Relaxed structures: amorphous SiO2/HfO2 with an oxide layer of 75% Zr and 25% Bi

Each slab has the added oxide between SiO2 below and HfO2 above. Learned potentials melted, quenched and relaxed it. DFT then relaxed only its middle, for up to 12 steps.

A slab (Bi2Hf24O111Si24Zr6), relaxed in r2SCAN:
167
Lattice="10.5 0 0 0 10.5 0 0 0 29" pbc="T T F"
O 1.272 0.677 5.146
O 3.287 2.171 5.113
O 3.533 9.895 5.057
O 3.229 7.18 5.406
O 9.991 2.781 5.5
O 2.45 4.68 5.623
Si 2.821 0.724 5.66
O 9.232 0.253 5.849
O 5.011 3.895 5.8
Si 0.002 1.269 5.907
O 7.404 2.807 5.956
Si 3.462 3.5 6.019
Si 3.416 8.642 6.087
Si 2.376 6.126 6.318
Si 8.826 3.444 6.428
O 8.62 5.064 6.526
O 0.836 6.633 6.48
Si 6.089 3.212 6.804
O 1.993 8.897 6.883
O 4.726 8.61 7.021
O 7.237 9.408 6.974
Si 8.752 9.887 7.148
O 6.768 6.92 7.22
O 3.221 0.674 7.266
O 9.786 8.64 7.321
Si 0.744 7.982 7.41
O 0.48 1.343 7.466
O 5.498 1.942 7.626
O 3.233 3.182 7.619
Si 7.53 5.58 7.642
Si 6.188 8.374 7.638
O 3.021 6.167 7.832
O 6.457 4.384 7.855
O 9.069 2.975 7.97
Si 3.953 1.817 8.168
O 8.807 0.345 8.468
Si 9.789 1.639 8.527
O 1.208 7.615 8.964
O 8.252 5.782 9.083
O 6.092 8.684 9.213
Si 2.652 6.864 9.258
O 3.533 1.579 9.682
O 3.728 7.908 9.896
O 10.231 1.742 10.073
O 2.581 5.598 10.244
Si 5.046 8.712 10.45
O 8.438 3.547 10.619
O 0.519 4.097 10.626
Si 7.983 5.117 10.551
O 6.429 5.163 10.914
Si 9.897 3.023 11.037
O 4.616 10.184 10.995
Si 4.082 1.221 11.181
Si 1.691 4.886 11.393
O 5.114 2.388 11.516
Bi 0.708 9.759 11.539
O 8.912 5.824 11.653
O 5.917 8.176 11.693
O 9.981 8.141 11.753
Zr 4.865 4.412 11.854
O 2.682 3.852 12.139
O 1.007 5.993 12.343
O 2.973 1.112 12.391
O 4.138 6.171 12.402
Si 10.033 6.694 12.419
O 9.995 2.667 12.601
O 2.152 8.993 12.787
O 10.218 0.11 13.172
Si 6.271 8.365 13.248
O 7.047 7.029 13.693
O 7.031 9.72 13.7
Si 10.197 1.578 13.805
O 4.734 4.046 13.83
Zr 3.385 9.983 13.897
O 9.666 6.677 13.996
Zr 3.047 2.781 14.073
O 4.822 8.406 14.093
Zr 3.834 5.968 14.313
O 4.354 1.27 14.566
O 1.095 1.926 14.581
Si 8.224 6.57 14.721
O 8.928 1.666 14.863
O 2.369 4.694 14.9
O 7.961 5.075 15.223
Hf 7.365 0.228 15.4
O 2.889 7.242 15.588
O 2.689 9.817 15.683
O 5.261 6.167 15.784
O 8.242 7.759 15.851
O 6.714 2 16.095
O 3.035 2.565 16.141
Hf 8.359 3.39 16.245
O 10.285 3.744 16.228
O 5.621 10.06 16.171
Hf 4.726 8.195 16.316
O 0.123 8.666 16.576
Zr 4.696 1.56 16.747
Bi 1.632 5.777 16.718
Zr 1.117 2.379 16.86
Si 9.093 8.543 16.992
O 8.332 10.034 17.104
Hf 1.749 9.498 17.478
Hf 5.545 5.4 17.645
O 6.178 7.548 17.628
O 0.701 0.649 17.701
O 7.442 4.559 17.821
O 3.566 8.509 17.835
O 3.383 0.589 17.926
O 3.47 5.817 17.888
O 8.882 2.407 18.04
O 4.783 3.508 18.02
O 1.784 3.743 18.165
O 8.906 7.775 18.434
O 5.909 0.905 18.684
O 1.221 7.744 18.817
Hf 7.814 0.789 19.02
O 10.253 5.18 19.234
Hf 3.309 4.011 19.401
Hf 8.59 4.091 19.449
O 5.278 6.171 19.55
Hf 6.764 7.734 19.52
Hf 3.495 7.465 19.579
Hf 4.164 0.267 19.736
Hf 10.179 7 19.809
O 5.171 8.893 19.862
O 7.778 9.497 20.044
O 3.093 2.173 20.119
O 7.944 5.988 20.149
O 2.679 9.392 20.122
O 7.754 2.377 20.213
O 2.52 5.766 20.221
O 9.159 0.55 21.782
O 3.907 0.56 21.768
O 3.908 4.057 21.769
O 9.161 4.051 21.785
O 3.909 7.559 21.765
O 9.16 7.554 21.785
O 1.38 0.554 21.964
O 6.633 0.563 21.975
O 1.383 4.057 21.967
O 6.634 4.06 21.974
O 1.38 7.557 21.962
O 6.637 7.561 21.974
Hf 2.5 2.306 22.25
Hf 2.499 5.809 22.249
Hf 2.499 9.306 22.247
Hf 7.751 2.31 22.269
Hf 7.752 5.809 22.27
Hf 7.751 9.312 22.268
Hf 5.159 0.562 23.357
Hf 10.418 0.552 23.362
Hf 5.161 4.061 23.357
Hf 10.42 4.053 23.364
Hf 5.161 7.561 23.354
Hf 10.419 7.554 23.364
O 3.87 2.313 23.725
O 9.128 2.303 23.738
O 3.868 5.814 23.723
O 9.123 5.802 23.742
O 3.868 9.311 23.721
O 9.124 9.31 23.741
O 1.07 2.303 23.781
O 6.311 2.313 23.791
O 1.066 5.808 23.782
O 6.308 5.811 23.786
O 1.068 9.301 23.782
O 6.308 9.313 23.787

A slab (Bi2Hf24O111Si24Zr6), relaxed in r2SCAN:
167
Lattice="10.5 0 0 0 10.5 0 0 0 29" pbc="T T F"
O 6.418 1.572 5.142
O 4.098 6.416 5.143
O 6.151 4.342 5.168
O 1.29 6.825 5.188
O 8.534 3.008 5.315
O 9.166 7.465 5.288
O 7.341 9.453 5.449
O 0.769 2.7 5.714
Si 6.956 3.012 5.712
O 6.619 6.899 5.72
O 4.811 10.078 5.707
O 10.021 4.987 5.777
Si 5.498 5.743 5.776
Si 6.309 0.128 5.902
Si 10.364 6.546 5.918
Si 2.75 7.057 5.882
Si 7.791 7.989 6.002
Si 9.867 3.431 6.123
O 2.774 8.665 6.113
O 2.642 0.963 6.172
Si 3.431 10.082 6.536
Si 2.055 2.389 6.67
O 3.116 3.634 6.691
O 6.863 2.955 7.345
O 5.06 5.32 7.282
O 2.64 6.227 7.276
O 6.517 0.387 7.487
O 10.346 6.828 7.529
Si 3.524 4.917 7.635
O 8.091 8.083 7.61
O 9.66 3.035 7.697
O 3.594 10.123 8.143
O 1.585 2.335 8.229
Si 6.589 1.735 8.372
Si 9.029 7.041 8.449
O 8.13 5.674 8.623
Si 0.094 2.473 8.848
O 5.13 1.576 9.156
O 3.422 4.719 9.265
Si 4.51 0.06 9.387
O 10.135 0.994 9.361
O 5.729 9.507 9.524
O 7.683 1.719 9.588
O 9.728 7.514 9.824
O 10.277 3.633 9.943
O 5.871 4.962 9.918
Si 7.265 5.75 10.041
Si 8.818 0.802 10.316
O 7.068 7.371 10.252
Si 4.383 5.141 10.535
O 8.199 9.819 10.502
Si 6.799 8.94 10.583
O 3.521 10.386 10.647
O 1.596 8.376 10.72
Si 0.39 7.32 10.906
O 0.917 5.74 10.992
O 4.221 6.646 11.119
Si 0.351 4.212 11.317
O 7.997 5.109 11.32
Si 2.424 9.57 11.511
O 1.305 2.913 11.726
O 9.458 1.307 11.77
O 4.176 4.138 11.84
O 1.339 0.2 11.92
O 6.151 9.113 12.041
Si 0.57 1.555 12.284
O 10.18 7.631 12.349
O 10.016 4.401 12.704
O 3.127 8.888 12.798
Bi 4.868 7.688 12.867
O 7.634 6.974 13.242
Zr 8.133 5.019 13.327
Si 4.558 4.178 13.42
O 6.21 4.264 13.587
Si 9.05 7.706 13.555
O 0.352 1.66 13.862
Bi 1.139 5.955 13.874
O 8.976 9.186 14.083
O 3.751 5.406 14.154
O 7.537 1.664 14.295
O 4.31 2.857 14.344
Zr 9.191 0.651 14.388
O 9.651 6.514 14.541
O 1.994 7.438 15.216
O 2.66 0.29 15.314
O 8.464 4.062 15.306
Zr 6.385 2.821 15.39
O 1.035 4.704 15.594
Zr 3.253 2.068 16.075
Hf 2.783 9.074 16.109
O 9.729 0.643 16.204
O 5.152 1.311 16.18
Zr 3.313 5.906 16.186
O 4.429 7.732 16.19
O 5.873 4.571 16.315
Hf 9.885 4.324 16.62
O 3.369 4.045 16.764
O 1.657 1.984 17.454
O 1.903 6.525 17.65
O 1.434 9.355 17.627
O 6.721 2.434 17.748
O 9.54 2.727 17.843
O 9.511 5.976 17.776
O 3.967 9.649 17.813
O 6.578 9.534 17.867
Hf 0.073 0.773 17.977
Hf 5.25 4.045 18.107
O 4.418 5.989 18.104
Zr 5.271 7.93 18.115
O 9.496 9.332 18.086
O 4.097 2.28 18.184
Hf 5.501 0.739 18.257
Hf 0.251 7.7 18.305
O 6.971 7.469 19.171
O 6.883 4.44 19.26
Hf 2.515 2.575 19.429
Hf 8.132 2.558 19.363
O 1.579 4.308 19.367
Hf 8.007 9.448 19.381
Hf 2.751 5.91 19.456
Hf 8.264 5.879 19.495
Hf 2.707 9.58 19.51
O 1.547 0.721 19.637
O 6.949 0.774 19.666
O 9.391 0.826 19.733
O 1.565 7.77 19.796
O 4.159 7.888 19.831
O 4.208 0.523 19.939
O 4.059 4.205 19.909
O 9.416 7.634 19.924
O 9.295 4.197 20.004
O 2.965 2.473 21.555
O 8.215 2.473 21.558
O 2.965 5.975 21.555
O 8.215 5.973 21.557
O 2.966 9.473 21.555
O 8.215 9.471 21.557
O 0.242 2.47 21.757
O 5.494 2.472 21.753
O 0.243 5.969 21.755
O 5.494 5.971 21.752
O 0.243 9.47 21.754
O 5.493 9.472 21.751
Hf 4.382 0.723 22.039
Hf 9.632 0.718 22.042
Hf 4.382 4.223 22.038
Hf 9.631 4.219 22.043
Hf 4.381 7.722 22.037
Hf 9.631 7.719 22.042
Hf 1.718 2.469 23.142
Hf 6.967 2.47 23.142
Hf 1.718 5.969 23.142
Hf 6.968 5.971 23.142
Hf 1.719 9.468 23.141
Hf 6.967 9.471 23.141
O 3.015 0.721 23.511
O 8.264 0.72 23.515
O 3.014 4.221 23.51
O 8.263 4.223 23.516
O 3.015 7.722 23.513
O 8.264 7.722 23.517
O 0.573 0.718 23.567
O 5.822 0.722 23.564
O 0.573 4.22 23.57
O 5.822 4.223 23.566
O 0.575 7.719 23.567
O 5.823 7.722 23.564

A slab (Bi2Hf24O111Si24Zr6), relaxed in r2SCAN:
167
Lattice="10.5 0 0 0 10.5 0 0 0 29" pbc="T T F"
O 5.259 4.156 5.324
O 2.559 4.74 5.254
O 4.433 6.752 5.268
O 10.474 4.151 5.591
Si 4.066 5.213 5.702
O 2.59 8.597 5.701
O 5.955 1.586 5.809
O 5.133 9.379 5.764
O 7.864 3.404 6.002
O 10.284 9.016 5.979
Si 4.122 8.143 6.107
Si 6.244 3.152 6.188
Si 1.242 4.993 6.206
O 0.971 6.608 6.237
O 7.634 10.082 6.265
Si 6.064 0.06 6.422
Si 1.165 8.214 6.408
Si 9.262 3.897 6.666
Si 8.955 9.348 6.904
O 3.843 5.244 7.301
O 9.126 5.378 7.308
O 8.441 7.936 7.478
O 5.896 3.523 7.734
O 4.256 7.725 7.705
O 1.379 4.453 7.757
O 5.434 0.229 7.922
O 9.848 2.943 7.88
O 1.408 8.662 7.941
O 6.817 6.023 8.082
O 9.446 10.3 8.118
Si 8.358 6.497 8.158
Si 3.867 6.323 8.495
Si 6.134 4.733 8.795
Si 0.545 3.571 8.855
Si 2.288 8.5 9.287
Si 4.678 0.179 9.404
O 2.676 6.911 9.434
O 3.567 9.487 9.433
Si 8.958 0.303 9.549
O 1.484 2.46 9.515
O 4.85 5.502 9.485
O 3.839 1.543 9.63
O 7.986 1.595 9.676
O 8.767 6.256 9.738
O 6.863 4.032 9.983
O 0.267 4.68 9.972
O 10.306 0.685 10.319
O 8.387 9.456 10.276
O 1.287 8.839 10.516
Si 2.583 1.942 10.584
Si 7.627 2.833 10.694
O 5.617 0.066 10.756
Si 9.463 5.168 10.773
O 8.879 3.687 11.225
Si 0.73 10.202 11.2
O 2.008 0.656 11.464
O 3.024 2.985 11.709
O 6.652 2.272 11.835
Si 8.562 9.336 11.887
Si 6.258 0.721 12.135
O 9.762 5.903 12.146
O 10.15 9.617 12.297
O 7.688 0.037 12.501
O 8.009 7.956 12.47
Bi 2.855 7.285 13.107
O 5.475 8.58 13.13
O 5.414 0.78 13.517
O 0.949 4.353 13.46
Zr 2.773 3.595 13.576
O 3.617 5.414 13.609
Si -0.001 5.643 13.579
Si 6.795 7.728 13.56
O 6.375 6.183 13.655
O 0.913 6.978 13.771
O 2.49 9.983 14.319
O 4.645 3.382 14.543
Zr 4.474 9.634 14.6
O 9.459 5.622 14.812
O 7.396 8.262 14.974
Bi 9.912 8.755 15.03
Hf 5.405 5.224 15.077
O 3.536 7.697 15.05
O 2.281 2.655 15.384
O 10.384 0.444 15.542
Zr 5.814 1.984 15.463
O 6.896 3.817 15.476
O 7.667 1.099 15.576
O 4.199 0.779 15.764
Zr 2.079 0.65 15.931
Si 9.149 1.382 16.143
O 9.669 2.92 16.086
Zr 8.484 4.731 16.344
O 0.931 8.115 16.306
O 5.245 8.882 16.338
O 3.919 5.429 16.528
O 6.698 6.095 16.54
Hf 6.945 8.045 17.036
O 8.93 8.747 16.95
Hf 3.135 3.684 17.073
Hf 3.332 7.861 17.092
O 4.966 2.689 17.259
O 2.598 9.73 17.396
O 1.319 4.263 17.717
O 9.143 1.113 17.776
O 1.705 1.611 17.829
O 9.033 6.281 17.767
Zr 10.494 7.776 18.078
O 8.685 3.802 18.189
O 1.929 6.885 18.185
Hf 10.497 2.767 18.392
O 5.132 7.558 18.4
O 5.312 0.296 18.493
O 3.586 4.14 19.03
O 7.373 9.109 19.007
Hf 5.301 2.177 19.226
O 0.104 9.459 19.183
O 6.297 3.952 19.341
Hf 1.987 0.122 19.375
Hf 8.725 0.047 19.461
Hf 1.821 5.321 19.502
Hf 5.265 5.612 19.477
Hf 8.811 5.264 19.553
Hf 5.276 9.333 19.689
O 3.337 9.219 19.806
O 0.078 4.089 19.892
O 10.477 6.599 19.917
O 7.144 1.335 20
O 0.046 1.368 19.95
O 3.489 1.502 20.01
O 7.093 6.434 19.995
O 3.51 6.399 20.116
O 1.796 0.09 21.62
O 5.294 0.091 21.62
O 8.797 0.091 21.62
O 1.794 5.341 21.618
O 5.295 5.342 21.618
O 8.796 5.341 21.617
O 1.795 2.616 21.812
O 5.295 2.617 21.814
O 8.793 2.617 21.812
O 1.794 7.868 21.81
O 5.295 7.868 21.813
O 8.795 7.867 21.812
Hf 0.043 1.502 22.102
Hf 3.545 1.501 22.103
Hf 7.044 1.502 22.103
Hf 0.044 6.752 22.1
Hf 3.544 6.753 22.1
Hf 7.044 6.753 22.101
Hf 1.795 4.088 23.201
Hf 5.295 4.088 23.201
Hf 8.795 4.088 23.201
Hf 1.795 9.337 23.202
Hf 5.296 9.338 23.203
Hf 8.796 9.338 23.203
O 0.046 0.132 23.577
O 3.545 0.132 23.578
O 7.045 0.131 23.577
O 0.044 2.941 23.624
O 3.545 2.941 23.627
O 7.044 2.94 23.63
O 0.044 5.382 23.575
O 3.544 5.382 23.575
O 7.047 5.381 23.574
O 0.045 8.19 23.626
O 3.544 8.19 23.627
O 7.045 8.19 23.628

A slab (Bi2Hf24O111Si24Zr6), relaxed in r2SCAN:
167
Lattice="10.5 0 0 0 10.5 0 0 0 29" pbc="T T F"
O 8.712 0.802 5.101
O 0.924 1.578 5.215
O 3.571 0.845 5.268
O 9.361 3.34 5.343
O 3.072 6.178 5.256
O 2.744 3.464 5.356
O 8.337 8.736 5.542
O 6.132 10.405 5.499
Si 9.87 1.815 5.68
O 0.664 5.128 5.664
O 4.128 8.732 5.726
Si 2.43 1.911 5.784
O 8.807 6.131 5.752
Si 7.721 10.218 5.844
Si 2.249 4.91 5.905
Si 4.583 10.281 6.025
Si 9.651 4.77 6.086
Si 3.612 7.319 6.312
Si 8.448 7.494 6.582
O 4.711 6.505 7.191
O 9.931 1.533 7.284
O 7.008 7.413 7.276
O 2.352 7.602 7.322
O 2.51 1.845 7.412
O 2.392 4.998 7.53
O 7.852 10.403 7.457
O 4.439 0.126 7.628
O 9.295 4.494 7.659
O 9.434 7.773 7.86
O 7.606 2.42 7.953
O 6.715 4.896 8.041
Si 8.604 1.15 8.137
Si 6.062 6.389 8.051
Si 3.667 1.329 8.43
Si 7.96 3.932 8.411
Si 2.115 6.365 8.361
O 4.771 2.489 8.806
O 0.709 6.572 9.147
Si 10.028 7.668 9.324
O 2.991 0.398 9.557
O 8.986 0.764 9.647
O 3.178 6.475 9.593
O 6.133 6.87 9.626
O 0.047 9.104 9.892
O 8.301 3.859 9.951
O 8.796 7.185 10.235
Si 4.603 2.901 10.493
Si 10.045 10.492 10.597
O 4.437 4.501 10.658
Si 7.314 6.966 10.822
O 0.787 0.998 10.876
Si 2.393 0.866 10.992
Si 3.466 5.749 11.024
O 3.186 2.291 11.108
Bi 4.804 8.721 11.163
O 5.813 2.363 11.398
Si 8.555 4.397 11.437
O 10.06 4.929 11.513
O 7.435 5.58 11.648
O 6.793 8.201 11.707
O 2.132 5.289 11.786
O 4.228 6.844 11.966
O 2.763 10.136 11.98
O 9.327 10.134 11.992
O 8.309 3.187 12.467
Si 0.722 5.243 12.598
O 4.912 9.498 13.148
Zr 6.634 2.587 13.287
O 0.372 6.678 13.271
O 7.225 0.5 13.529
Si 8.797 10.491 13.48
O 0.776 4.006 13.633
O 2.252 1.568 13.691
O 4.625 3.171 13.807
Zr 3.093 10.041 14.021
O 9.786 1.057 14.175
O 6.886 4.577 14.182
O 8.611 9.072 14.31
Si 3.449 2.351 14.501
Bi 5.203 5.701 14.623
O 1.679 8.819 14.631
Hf 6.312 9.164 14.577
O 6.506 7.284 14.732
Zr 0.548 2.451 14.85
Zr 10.181 7.643 14.871
O 4.062 1.028 15.278
O 7.387 2.458 15.324
O 9.156 6.106 15.547
O 4.174 8.779 15.463
O 2.618 3.111 15.687
Hf 7.925 4.447 16.002
O 9.986 3.699 16.084
O 1.239 6.499 16.071
O 1.037 1.008 16.431
Zr 2.54 8.002 16.402
O 6.343 9.973 16.43
O 10.451 8.982 16.531
O 6.017 5.13 16.623
Hf 7.071 1.395 16.937
Si 0.003 10.475 17.143
Hf 0.147 5.257 17.259
O 8.918 0.468 17.369
Zr 3.481 2.002 17.378
O 5.371 2.167 17.514
O 7.866 3.134 17.754
O 3.939 7.041 17.76
O 8.787 5.608 17.911
O 3.78 0.068 18.074
O 3.55 4.014 18.105
O 2.1 8.744 18.139
Hf 5.379 9.285 18.256
Hf 5.16 5.524 18.428
O 6.352 7.502 18.632
O 0.308 3.719 18.7
O 0.314 0.053 18.778
O 1.469 5.886 18.829
O 6.785 0.045 18.926
O 2.523 1.962 19.346
Hf 8.688 3.777 19.443
Hf 8.734 0.06 19.47
Hf 2.188 3.996 19.561
O 6.826 5.093 19.567
Hf 8.041 6.837 19.551
Hf 2.614 7.344 19.623
Hf 2.235 10.296 19.555
O 8.987 8.655 19.937
O 4.162 8.878 19.984
O 9.157 1.907 20.112
O 3.835 5.5 20.084
O 9.439 5.492 20.208
O 1.487 8.753 20.494
O 2.835 0.118 21.709
O 8.088 0.112 21.708
O 2.836 3.605 21.701
O 8.091 3.623 21.7
O 2.842 7.094 21.706
O 8.094 7.123 21.699
O 0.114 0.114 21.914
O 5.36 0.115 21.904
O 0.113 3.616 21.902
O 5.365 3.614 21.888
O 0.121 7.117 21.899
O 5.367 7.111 21.89
Hf 4.244 1.866 22.19
Hf 9.501 1.866 22.192
Hf 4.245 5.361 22.184
Hf 9.501 5.369 22.186
Hf 4.252 8.86 22.188
Hf 9.501 8.864 22.197
Hf 1.586 0.112 23.298
Hf 6.832 0.116 23.288
Hf 1.585 3.612 23.289
Hf 6.829 3.619 23.28
Hf 1.584 7.108 23.291
Hf 6.835 7.114 23.28
O 0.434 1.867 23.723
O 2.875 1.865 23.666
O 5.682 1.871 23.713
O 8.121 1.873 23.654
O 0.431 5.367 23.718
O 2.874 5.352 23.66
O 5.68 5.365 23.71
O 8.121 5.373 23.651
O 0.436 8.859 23.728
O 2.876 8.856 23.654
O 5.685 8.862 23.712
O 8.124 8.865 23.664

A slab (Bi2Hf24O111Si24Zr6), relaxed in r2SCAN:
167
Lattice="10.5 0 0 0 10.5 0 0 0 29" pbc="T T F"
O 4.519 5.859 5.034
O 4.384 8.617 5.136
O 6.736 7.377 5.173
O 4.951 3.143 5.369
O 8.844 5.83 5.511
O 5.227 0.574 5.571
Si 5.155 7.275 5.557
O 8.979 3.137 5.71
O 2.621 10.382 5.823
O 0.638 4.596 5.968
Si 4.517 4.554 6.025
Si 4.161 9.939 6.042
Si 8.043 7.101 6.108
O 8.569 0.456 6.216
Si 9.541 4.578 6.227
O 9.036 8.365 6.17
O 1.422 2.11 6.278
Si 5.426 1.963 6.386
Si 8.461 1.982 6.732
O 3.075 4.313 6.718
Si 1.624 3.633 6.832
Si 1.598 0.597 6.859
O 6.899 2.22 6.951
Si 9.264 9.726 7.006
O 5.689 4.797 7.132
O 0.322 10.137 7.051
O 5.017 7.252 7.183
O 7.51 6.721 7.605
O 4.508 1.939 7.74
O 4.37 9.854 7.682
O 9.303 4.631 7.86
Si 6.006 6.187 7.904
O 9.339 2.092 8.113
O 2.257 0.732 8.337
O 1.1 3.578 8.385
Si 3.866 0.668 8.523
O 8.564 9.489 8.474
Si 10.008 3.449 8.745
O 5.877 6.116 9.522
O 6.19 8.66 9.504
Si 7.77 9.034 9.816
O 4.158 0.836 10.082
Bi 3.514 4.935 10.137
O 3.702 7.12 10.083
O 9.782 3.667 10.297
Si 5.262 7.53 10.255
O 8.416 7.777 10.604
O 7.873 10.372 10.692
O 6.538 2.097 11.132
O 4.91 4.146 11.489
Si 3.495 0.847 11.567
O 2.224 1.843 11.653
O 2.212 4.551 11.674
Si 7.572 0.999 11.773
O 5.418 7.943 11.822
Si 9.473 3.379 11.869
O 8.872 1.909 12.047
O 3.389 9.804 11.956
O 0.538 7.029 12.096
Si 5.596 2.9 12.183
Zr 9.107 6.799 12.196
Si 1.868 3.225 12.519
O 8.649 4.674 12.454
O 4.544 1.602 12.613
Si 4.198 8.582 12.729
O 0.29 3.284 12.756
O 3.136 7.387 12.923
O 7.041 0.274 13.107
Si 1.553 7.423 13.318
O 6.313 3.092 13.596
O 8.831 7.798 13.773
O 1.287 8.92 13.875
O 2.477 3.154 14.001
O 4.798 9.266 14.058
Bi 5.574 0.651 14.481
O 6.69 5.888 14.511
O 1.308 6.352 14.51
Zr 7.807 4.2 14.632
O 8.646 2.386 15.222
O 2.543 0.869 15.283
O 9.271 5.403 15.42
Si 2.254 2.458 15.461
Zr 8.921 7.262 15.708
Hf 1.482 9.705 15.66
O 10.251 0.24 15.757
O 3.853 5.856 15.839
Si 9.797 1.722 16.101
O 0.681 2.7 16.052
Zr 5.741 6.01 16.241
Zr 2.084 6.433 16.32
O 2.971 8.374 16.311
O 3.353 3.113 16.405
O 6.837 4.188 16.399
O 0.207 8.084 16.404
O 7.075 7.741 16.458
O 9.367 1.846 17.733
O 1.688 4.844 17.846
O 5.339 9.814 18.046
O 1.691 9.913 17.975
O 5.216 4.731 18.09
O 8.944 7.146 18.115
O 5.174 7.279 18.073
O 8.766 9.704 18.13
O 5.336 2.147 18.182
O 8.861 4.359 18.278
O 1.838 7.356 18.283
Hf 3.56 8.698 18.311
O 1.857 2.219 18.386
Hf 3.621 3.332 18.372
Hf 0.183 3.433 18.449
Zr 6.95 3.545 18.365
Hf 7.016 8.622 18.39
Hf 0.005 8.61 18.477
Hf 5.327 0.735 19.635
Hf 8.832 0.719 19.61
Hf 1.799 0.732 19.685
Hf 8.842 5.896 19.676
Hf 1.814 5.978 19.722
Hf 5.212 6.043 19.697
O 3.532 10.137 19.779
O 3.485 4.845 19.854
O 6.982 4.922 19.863
O 0.057 10.112 19.922
O 7.063 10.146 19.886
O 7.248 2.162 19.965
O 0.148 4.831 19.955
O 7.032 7.416 20.038
O 3.649 2.126 20.139
O 10.469 2.165 20.101
O 0.044 7.376 20.127
O 3.595 7.443 20.099
O 1.831 1.011 21.789
O 5.323 1.009 21.791
O 8.818 1.009 21.791
O 1.827 6.267 21.765
O 5.321 6.263 21.769
O 8.819 6.264 21.765
O 1.827 3.538 21.974
O 5.323 3.536 21.985
O 8.824 3.535 21.98
O 1.83 8.794 21.963
O 5.332 8.792 21.966
O 8.828 8.793 21.964
Hf 0.078 7.678 22.243
Hf 3.579 7.675 22.244
Hf 7.078 7.674 22.247
Hf 0.076 2.423 22.272
Hf 3.575 2.42 22.277
Hf 7.072 2.422 22.278
Hf 1.827 5.016 23.354
Hf 5.323 5.016 23.361
Hf 8.825 5.016 23.356
Hf 1.831 10.254 23.367
Hf 5.33 10.254 23.37
Hf 8.828 10.253 23.369
O 0.077 1.049 23.742
O 0.074 6.308 23.715
O 3.573 6.307 23.722
O 7.072 6.308 23.723
O 3.577 1.048 23.751
O 7.072 1.05 23.752
O 0.077 3.868 23.79
O 3.572 3.865 23.797
O 7.075 3.868 23.795
O 0.079 9.105 23.781
O 3.581 9.104 23.781
O 7.082 9.105 23.786
